Relaxed structures: Fm-3m Al(111) on P-3m1 BaMg2Sb2(0001)

3 cells of Al(111) on 1 of BaMg2Sb2(0001), with [11-2] along [11-20]; the film is strained by −2.0% and −2.0% in the plane and +1.7% along its normal. The learned potential PET-MAD placed the film on the substrate, for up to three pairs of terminations. DFT then relaxed up to 6 Å on each side of the interface, with the rest of the substrate held and the rest of the film rigid, and the same atoms of each slab alone.

The interface (Al18Ba3Mg6Sb6), relaxed in r2SCAN+rVV10:
33
Lattice="4.7759 0 0 -2.3879 4.136 0 0 0 50.4" pbc="T T F"
Mg 2.384 1.381 6.994
Sb -0.002 2.758 7.527
Ba 0.001 0.003 9.832
Sb 2.388 1.379 12.014
Mg 0 2.757 12.892
Mg 2.388 1.379 14.91
Sb 0 2.757 15.788
Ba 0 0 17.976
Sb 2.388 1.379 20.163
Mg 0 2.757 21.041
Mg 2.388 1.379 23.059
Sb 0 2.757 23.937
Ba 2.388 4.135 26.106
Sb 2.393 1.373 28.312
Mg 0.004 2.755 29.097
Al 2.378 1.33 31.253
Al 2.368 4.087 31.751
Al -0.013 2.709 31.869
Al 1.591 0.001 34.067
Al 3.957 1.338 34.076
Al 1.609 2.72 34.074
Al 0.792 1.353 36.426
Al 3.18 2.731 36.426
Al 0.792 4.11 36.426
Al 2.384 1.353 38.763
Al -0.004 2.731 38.763
Al 2.384 4.11 38.763
Al 3.981 1.347 41.091
Al 1.593 2.726 41.091
Al -0.795 4.105 41.091
Al 0.798 1.343 43.445
Al 3.186 2.722 43.445
Al 0.798 4.101 43.445

The strained slab of Fm-3m Al(111) alone (Al18), relaxed in r2SCAN+rVV10:
18
Lattice="4.7759 0 0 -2.3879 4.136 0 0 0 25.6" pbc="T T F"
Al 2.389 1.34 6.95
Al 0.001 2.719 6.95
Al 2.389 4.098 6.95
Al 3.985 1.338 9.298
Al 1.597 2.716 9.298
Al -0.791 4.095 9.298
Al 0.799 1.339 11.631
Al 3.187 2.718 11.631
Al 0.799 4.097 11.631
Al 2.391 1.339 13.967
Al 0.003 2.718 13.967
Al 2.391 4.097 13.967
Al 3.988 1.334 16.296
Al 1.6 2.713 16.296
Al -0.788 4.092 16.296
Al 0.805 1.33 18.65
Al 3.193 2.709 18.65
Al 0.805 4.088 18.65
